Relaxed structures from a DFT study of these cases:
- H2 adsorbed on amorphous Si3N4 with 4.3 NH2 and 4.3 NH per nm², carrying the product of N-H* + WCl5 → N-WCl4* + HCl
- the reaction WCl4* + H2 → WHCl3* + HCl on amorphous Si3N4 with 4.3 NH2 and 4.3 NH per nm², carrying the product of N-H* + WCl5 → N-WCl4* + HCl

They can include metastable forms and reference structures, such as a clean host or a free molecule. Learned potentials proposed many of the starting structures, and made any amorphous part.

A slab (Cl4H27N46Si31W, net moment 1 μB), relaxed in r2SCAN+rVV10 with the first 39 atoms held:
109
Lattice="10.7284 0 0 0.5929 10.8538 0 0 0 25" pbc="T T F"
H 2.188 4.547 6
H 5.754 2.33 6.18
H 10.494 4.261 6.169
H 3.997 7.335 6.398
H 6.981 8.052 6.418
H 3.483 2.948 6.589
H 6.258 10.457 6.727
H 5.228 4.859 6.786
Si 1.007 4.577 6.898
H 1.956 8.568 7.009
H 10.335 1.802 7.179
N 3.734 6.919 7.282
Si 5.192 1.868 7.478
N 3.711 2.662 7.536
N 8.811 6.255 7.483
H 2.967 10.382 7.474
N 5.474 0.144 7.553
H 8.732 0.884 7.606
H 11.187 8.916 7.608
N 0.959 6.191 7.706
Si 7.428 7.49 7.714
N 8.138 0.096 7.828
Si 4.791 5.75 7.882
Si 2.231 7.385 7.867
N 10.335 8.554 8.019
N 1.193 3.546 8.275
Si 10.277 6.88 8.401
N 3.258 10.443 8.433
Si 10.619 2.415 8.501
N 6.178 6.616 8.522
Si 6.697 0.455 8.707
N 6.376 2.136 8.839
Si 2.889 3.427 8.774
Si 9.291 9.658 8.783
Si 8.696 4.95 8.914
N 7.897 8.588 8.904
N 9.094 3.269 8.985
N 3.942 4.813 9.137
N 2.371 7.853 9.543
N 0.551 1.138 9.549
Si 2.274 0.799 9.612
Si 3.486 9.26 9.63
Si 7.496 3.037 9.818
N 9.794 5.962 9.794
N 7.273 4.742 9.889
N 3.083 2.27 10.002
N 4.982 8.632 9.999
Si 6.639 8.919 10.045
Si 6.42 6.204 10.22
N 7.109 10.536 10.343
N 9.65 10.54 10.305
Si 3.913 5.095 10.825
N 3.429 10.563 10.802
Si 10.547 0.25 10.876
Si 1.959 7.062 11.11
N 7.037 7.592 11.102
N 5.001 6.289 11.229
N 2.285 5.333 11.286
N 7.8 2.46 11.438
Si 10.003 5.761 11.461
Si 8.435 10.355 11.506
Si 3.648 2.465 11.63
N 4.648 3.803 11.631
Si 4.699 7.944 11.62
N 0.973 9.666 11.589
N 11.099 7.049 11.768
N 10.475 4.123 11.865
N 3.032 7.991 12.14
N 4.739 1.271 12.205
N 10.51 1.345 12.24
Si 9.451 2.728 12.204
Si 4.379 10.702 12.258
Si 1.426 4.264 12.426
Si 10.636 8.584 12.418
N 8.964 8.89 12.35
Si 6.43 1.768 12.485
N 8.684 6.045 12.523
N 2.22 2.717 12.587
H 4.938 4.121 12.554
Si 7.901 7.555 12.564
N 5.264 9.282 12.58
Si 2.145 9.36 12.835
N 7.382 0.415 12.902
Si 1.305 1.394 13.231
N 2.943 10.827 13.302
H 8.691 5.543 13.401
H 5.749 9.107 13.46
H 7.782 10.682 13.704
N 6.272 2.856 13.819
N 0.852 8.834 13.867
N 9.126 2.821 13.995
N 1.317 4.847 14.032
N 7.07 7.763 14.053
H 0.85 5.732 14.175
H 8.486 2.082 14.289
H 8.765 3.685 14.408
H 6.47 7.01 14.382
H 10.067 2.573 14.47
H 2.183 4.843 14.562
H 0.947 8.198 14.644
N 0.753 1.791 14.827
H 7.658 8.052 14.825
Cl 4.64 5.437 14.87
H 1.414 2.363 15.343
H 0.527 0.976 15.389
W 5.901 3.482 15.385
Cl 7.679 4.986 15.892
Cl 3.896 2.505 16.041
Cl 7.014 1.937 16.744

A slab (Cl4H29N46Si31W, net moment 1 μB), relaxed in r2SCAN+rVV10 with the first 39 atoms held:
111
Lattice="10.7284 0 0 0.5929 10.8538 0 0 0 25" pbc="T T F"
H 2.188 4.547 6
H 5.754 2.33 6.18
H 10.494 4.261 6.169
H 3.997 7.335 6.398
H 6.981 8.052 6.418
H 3.483 2.948 6.589
H 6.258 10.457 6.727
H 5.228 4.859 6.786
Si 1.007 4.577 6.898
H 1.956 8.568 7.009
H 10.335 1.802 7.179
N 3.734 6.919 7.282
Si 5.192 1.868 7.478
N 3.711 2.662 7.536
N 8.811 6.255 7.483
H 2.967 10.382 7.474
N 5.474 0.144 7.553
H 8.732 0.884 7.606
H 11.187 8.916 7.608
N 0.959 6.191 7.706
Si 7.428 7.49 7.714
N 8.138 0.096 7.828
Si 4.791 5.75 7.882
Si 2.231 7.385 7.867
N 10.335 8.554 8.019
N 1.193 3.546 8.275
Si 10.277 6.88 8.401
N 3.258 10.443 8.433
Si 10.619 2.415 8.501
N 6.178 6.616 8.522
Si 6.697 0.455 8.707
N 6.376 2.136 8.839
Si 2.889 3.427 8.774
Si 9.291 9.658 8.783
Si 8.696 4.95 8.914
N 7.897 8.588 8.904
N 9.094 3.269 8.985
N 3.942 4.813 9.137
N 2.371 7.853 9.543
N 0.552 1.139 9.549
Si 2.275 0.799 9.613
Si 3.486 9.26 9.63
Si 7.495 3.037 9.819
N 9.793 5.962 9.794
N 7.273 4.742 9.889
N 3.083 2.27 10.003
N 4.982 8.631 9.998
Si 6.639 8.92 10.045
Si 6.42 6.205 10.22
N 7.109 10.537 10.342
N 9.65 10.542 10.304
Si 3.913 5.094 10.826
N 3.43 10.563 10.802
Si 10.547 0.251 10.875
Si 1.96 7.06 11.109
N 7.035 7.594 11.105
N 5.001 6.289 11.228
N 2.286 5.331 11.286
N 7.798 2.463 11.441
Si 10.002 5.76 11.461
Si 8.435 10.357 11.505
Si 3.647 2.465 11.631
N 4.648 3.803 11.632
Si 4.701 7.943 11.62
N 0.975 9.667 11.587
N 11.101 7.047 11.767
N 10.474 4.123 11.866
N 3.033 7.99 12.138
N 4.738 1.271 12.207
N 10.508 1.344 12.242
Si 9.449 2.728 12.206
N 8.968 8.892 12.347
Si 4.379 10.703 12.259
Si 1.426 4.264 12.426
Si 10.637 8.582 12.413
Si 6.428 1.769 12.49
N 8.684 6.047 12.524
N 2.219 2.716 12.587
H 4.938 4.122 12.555
Si 7.903 7.559 12.565
N 5.263 9.281 12.581
Si 2.146 9.36 12.831
N 7.38 0.415 12.899
Si 1.304 1.393 13.233
N 2.942 10.827 13.302
H 8.695 5.549 13.404
H 5.759 9.109 13.455
H 7.798 10.686 13.707
N 6.27 2.851 13.829
N 0.853 8.832 13.863
N 9.124 2.818 13.997
N 1.317 4.849 14.032
N 7.08 7.778 14.055
H 0.862 5.741 14.17
H 8.49 2.071 14.287
H 8.753 3.679 14.409
H 6.482 7.029 14.395
H 10.066 2.578 14.472
H 2.181 4.833 14.566
H 0.951 8.192 14.638
N 0.752 1.792 14.828
Cl 4.645 5.461 14.84
H 7.672 8.076 14.819
H 1.42 2.354 15.347
H 9.757 10.238 15.315
H 0.511 0.981 15.388
W 5.89 3.505 15.383
H 9.323 10.592 15.81
Cl 7.681 5.002 15.872
Cl 3.871 2.548 16.031
Cl 6.968 1.995 16.803

A slab (Cl4H29N46Si31W, net moment 1 μB), relaxed in r2SCAN+rVV10 with the first 39 atoms held:
111
Lattice="10.7284 0 0 0.5929 10.8538 0 0 0 25" pbc="T T F"
H 2.188 4.547 6
H 5.754 2.33 6.18
H 10.494 4.261 6.169
H 3.997 7.335 6.398
H 6.981 8.052 6.418
H 3.483 2.948 6.589
H 6.258 10.457 6.727
H 5.228 4.859 6.786
Si 1.007 4.577 6.898
H 1.956 8.568 7.009
H 10.335 1.802 7.179
N 3.734 6.919 7.282
Si 5.192 1.868 7.478
N 3.711 2.662 7.536
N 8.811 6.255 7.483
H 2.967 10.382 7.474
N 5.474 0.144 7.553
H 8.732 0.884 7.606
H 11.187 8.916 7.608
N 0.959 6.191 7.706
Si 7.428 7.49 7.714
N 8.138 0.096 7.828
Si 4.791 5.75 7.882
Si 2.231 7.385 7.867
N 10.335 8.554 8.019
N 1.193 3.546 8.275
Si 10.277 6.88 8.401
N 3.258 10.443 8.433
Si 10.619 2.415 8.501
N 6.178 6.616 8.522
Si 6.697 0.455 8.707
N 6.376 2.136 8.839
Si 2.889 3.427 8.774
Si 9.291 9.658 8.783
Si 8.696 4.95 8.914
N 7.897 8.588 8.904
N 9.094 3.269 8.985
N 3.942 4.813 9.137
N 2.371 7.853 9.543
N 0.55 1.137 9.549
Si 2.274 0.799 9.612
Si 3.486 9.26 9.63
Si 7.495 3.037 9.818
N 9.794 5.963 9.794
N 7.273 4.742 9.888
N 3.081 2.27 10.003
N 4.982 8.632 10
Si 6.64 8.918 10.046
Si 6.421 6.205 10.22
N 7.11 10.536 10.343
N 9.651 10.537 10.306
Si 3.912 5.096 10.825
N 3.428 10.563 10.802
Si 10.547 0.248 10.877
Si 1.958 7.063 11.111
N 7.039 7.591 11.102
N 5.001 6.29 11.23
N 2.285 5.334 11.285
N 7.8 2.46 11.437
Si 10.002 5.761 11.46
Si 8.435 10.353 11.507
Si 3.647 2.466 11.631
N 4.648 3.804 11.631
Si 4.698 7.944 11.62
N 0.974 9.666 11.593
N 11.098 7.049 11.77
N 10.476 4.123 11.863
N 3.032 7.991 12.141
N 4.739 1.271 12.203
N 10.509 1.346 12.24
Si 9.451 2.729 12.202
Si 4.379 10.703 12.256
Si 1.427 4.266 12.425
Si 10.635 8.584 12.422
N 8.963 8.89 12.355
Si 6.43 1.767 12.483
N 8.682 6.042 12.523
N 2.22 2.718 12.588
H 4.939 4.121 12.554
Si 7.9 7.553 12.566
N 5.267 9.283 12.577
Si 2.145 9.36 12.839
N 7.382 0.416 12.901
Si 1.304 1.394 13.23
N 2.944 10.829 13.301
H 8.703 5.549 13.406
H 5.728 9.102 13.468
H 7.783 10.683 13.704
N 6.271 2.854 13.817
N 0.851 8.835 13.87
N 9.127 2.828 13.993
N 1.317 4.851 14.031
N 7.068 7.754 14.054
H 0.864 5.745 14.167
H 8.482 2.094 14.292
H 8.771 3.696 14.402
H 6.487 6.994 14.397
H 10.067 2.578 14.468
H 2.182 4.838 14.563
H 0.948 8.204 14.651
N 0.749 1.79 14.826
H 7.641 8.084 14.821
Cl 4.632 5.418 14.888
H 1.414 2.354 15.348
H 0.514 0.975 15.384
W 5.9 3.463 15.39
H 3.858 8.294 15.499
H 3.71 9.024 15.529
Cl 7.671 4.969 15.91
Cl 3.898 2.471 16.037
Cl 7.02 1.903 16.728

A slab (Cl4H27N46Si31W, net moment 1 μB), relaxed in r2SCAN+rVV10 with the first 39 atoms held:
109
Lattice="10.7284 0 0 0.5929 10.8538 0 0 0 25" pbc="T T F"
H 2.188 4.547 6
H 5.754 2.33 6.18
H 10.494 4.26 6.169
H 3.997 7.335 6.398
H 6.981 8.052 6.418
H 3.483 2.948 6.589
H 6.258 10.457 6.727
H 5.228 4.858 6.786
Si 1.007 4.578 6.898
H 1.956 8.568 7.009
H 10.335 1.802 7.178
N 3.734 6.919 7.282
Si 5.192 1.868 7.478
N 3.711 2.662 7.536
N 8.811 6.255 7.483
H 2.967 10.382 7.474
N 5.474 0.144 7.553
H 8.732 0.884 7.606
H 11.187 8.916 7.608
N 0.959 6.191 7.706
Si 7.428 7.49 7.714
N 8.138 0.096 7.828
Si 4.791 5.75 7.882
Si 2.231 7.385 7.867
N 10.335 8.554 8.019
N 1.193 3.546 8.276
Si 10.277 6.88 8.401
N 3.258 10.443 8.433
Si 10.619 2.415 8.501
N 6.178 6.616 8.522
Si 6.696 0.455 8.708
N 6.376 2.136 8.84
Si 2.89 3.427 8.774
Si 9.291 9.658 8.783
Si 8.696 4.95 8.914
N 7.897 8.588 8.904
N 9.094 3.269 8.985
N 3.942 4.813 9.137
N 2.371 7.853 9.543
N 0.551 1.138 9.549
Si 2.274 0.799 9.612
Si 3.486 9.26 9.63
Si 7.495 3.037 9.819
N 9.794 5.962 9.793
N 7.273 4.742 9.888
N 3.083 2.27 10.002
N 4.982 8.632 9.999
Si 6.639 8.919 10.045
Si 6.42 6.204 10.22
N 7.109 10.536 10.343
N 9.65 10.54 10.305
Si 3.913 5.095 10.825
N 3.429 10.563 10.802
Si 10.546 0.25 10.876
Si 1.959 7.062 11.11
N 7.037 7.591 11.102
N 5.001 6.289 11.228
N 2.285 5.333 11.285
N 7.8 2.46 11.438
Si 10.003 5.761 11.46
Si 8.435 10.355 11.507
Si 3.648 2.465 11.631
N 4.648 3.804 11.632
Si 4.699 7.944 11.62
N 0.973 9.666 11.589
N 11.099 7.048 11.769
N 10.476 4.123 11.863
N 3.032 7.991 12.14
N 4.739 1.271 12.205
N 10.509 1.345 12.241
Si 9.451 2.729 12.204
Si 4.379 10.703 12.258
Si 1.427 4.264 12.425
Si 10.635 8.584 12.418
N 8.964 8.89 12.351
Si 6.43 1.769 12.486
N 8.683 6.044 12.522
N 2.22 2.716 12.588
H 4.938 4.121 12.554
Si 7.901 7.555 12.564
N 5.264 9.281 12.581
Si 2.145 9.361 12.834
N 7.382 0.416 12.902
Si 1.304 1.393 13.231
N 2.943 10.827 13.301
H 8.699 5.547 13.403
H 5.746 9.106 13.461
H 7.781 10.682 13.703
N 6.273 2.857 13.819
N 0.852 8.835 13.867
N 9.127 2.824 13.995
N 1.319 4.85 14.031
N 7.071 7.761 14.053
H 0.867 5.744 14.167
H 8.487 2.085 14.291
H 8.765 3.689 14.405
H 6.476 7.007 14.386
H 10.069 2.578 14.47
H 2.183 4.835 14.563
H 0.946 8.2 14.646
N 0.751 1.791 14.827
H 7.657 8.058 14.823
Cl 4.64 5.437 14.873
H 1.418 2.353 15.347
H 0.516 0.976 15.385
W 5.901 3.481 15.386
Cl 7.678 4.985 15.894
Cl 3.895 2.501 16.038
Cl 7.013 1.935 16.744

A slab (Cl3H28N46Si31W, net moment 1 μB), relaxed in r2SCAN+rVV10 with the first 39 atoms held:
109
Lattice="10.7284 0 0 0.5929 10.8538 0 0 0 25" pbc="T T F"
H 2.188 4.547 6
H 5.754 2.33 6.18
H 10.494 4.26 6.169
H 3.997 7.335 6.398
H 6.981 8.052 6.418
H 3.483 2.948 6.589
H 6.258 10.457 6.727
H 5.228 4.858 6.786
Si 1.007 4.578 6.898
H 1.956 8.568 7.009
H 10.335 1.802 7.178
N 3.734 6.919 7.282
Si 5.192 1.868 7.478
N 3.711 2.662 7.536
N 8.811 6.255 7.483
H 2.967 10.382 7.474
N 5.474 0.144 7.553
H 8.732 0.884 7.606
H 11.187 8.916 7.608
N 0.959 6.191 7.706
Si 7.428 7.49 7.714
N 8.138 0.096 7.828
Si 4.791 5.75 7.882
Si 2.231 7.385 7.867
N 10.335 8.554 8.019
N 1.193 3.546 8.276
Si 10.277 6.88 8.401
N 3.258 10.443 8.433
Si 10.619 2.415 8.501
N 6.178 6.616 8.522
Si 6.696 0.455 8.708
N 6.376 2.136 8.84
Si 2.89 3.427 8.774
Si 9.291 9.658 8.783
Si 8.696 4.95 8.914
N 7.897 8.588 8.904
N 9.094 3.269 8.985
N 3.942 4.813 9.137
N 2.371 7.853 9.543
N 0.555 1.141 9.549
Si 2.278 0.8 9.612
Si 3.485 9.26 9.631
Si 7.493 3.037 9.825
N 9.793 5.963 9.793
N 7.273 4.743 9.89
N 3.087 2.271 10.003
N 4.981 8.631 9.998
Si 6.637 8.92 10.043
Si 6.42 6.205 10.22
N 7.109 10.536 10.34
N 9.652 10.549 10.299
Si 3.914 5.093 10.825
N 3.433 10.565 10.802
Si 10.548 0.254 10.874
Si 1.962 7.06 11.108
N 7.029 7.596 11.105
N 5 6.288 11.226
N 2.287 5.331 11.286
N 7.795 2.466 11.451
Si 10.003 5.763 11.46
Si 8.438 10.358 11.498
Si 3.651 2.464 11.633
N 4.652 3.802 11.632
Si 4.701 7.943 11.621
N 0.976 9.67 11.585
N 11.103 7.048 11.765
N 10.475 4.125 11.863
N 3.032 7.993 12.135
N 4.74 1.271 12.213
N 10.508 1.348 12.239
Si 9.45 2.733 12.204
N 8.973 8.89 12.33
Si 4.38 10.703 12.261
Si 1.426 4.264 12.424
Si 10.64 8.584 12.409
Si 6.43 1.766 12.515
N 8.688 6.053 12.524
N 2.22 2.717 12.584
H 4.945 4.125 12.55
Si 7.906 7.564 12.559
N 5.259 9.28 12.586
Si 2.146 9.361 12.831
N 7.386 0.405 12.899
Si 1.304 1.395 13.228
N 2.941 10.828 13.302
H 8.681 5.546 13.399
H 5.775 9.118 13.45
H 7.778 10.653 13.686
N 6.29 2.801 13.89
N 0.852 8.833 13.862
N 9.124 2.829 13.996
N 1.311 4.846 14.031
N 7.092 7.805 14.053
H 0.843 5.732 14.165
H 8.46 2.105 14.27
H 8.769 3.699 14.403
H 6.44 7.092 14.371
H 10.059 2.567 14.474
H 2.178 4.853 14.56
H 0.955 8.182 14.627
N 0.751 1.789 14.827
H 7.714 8.014 14.824
Cl 4.59 5.677 14.85
H 1.411 2.372 15.334
W 5.811 3.654 15.324
H 0.556 0.966 15.389
Cl 7.679 5.033 15.847
Cl 3.811 2.696 16.016
H 6.49 2.675 16.546
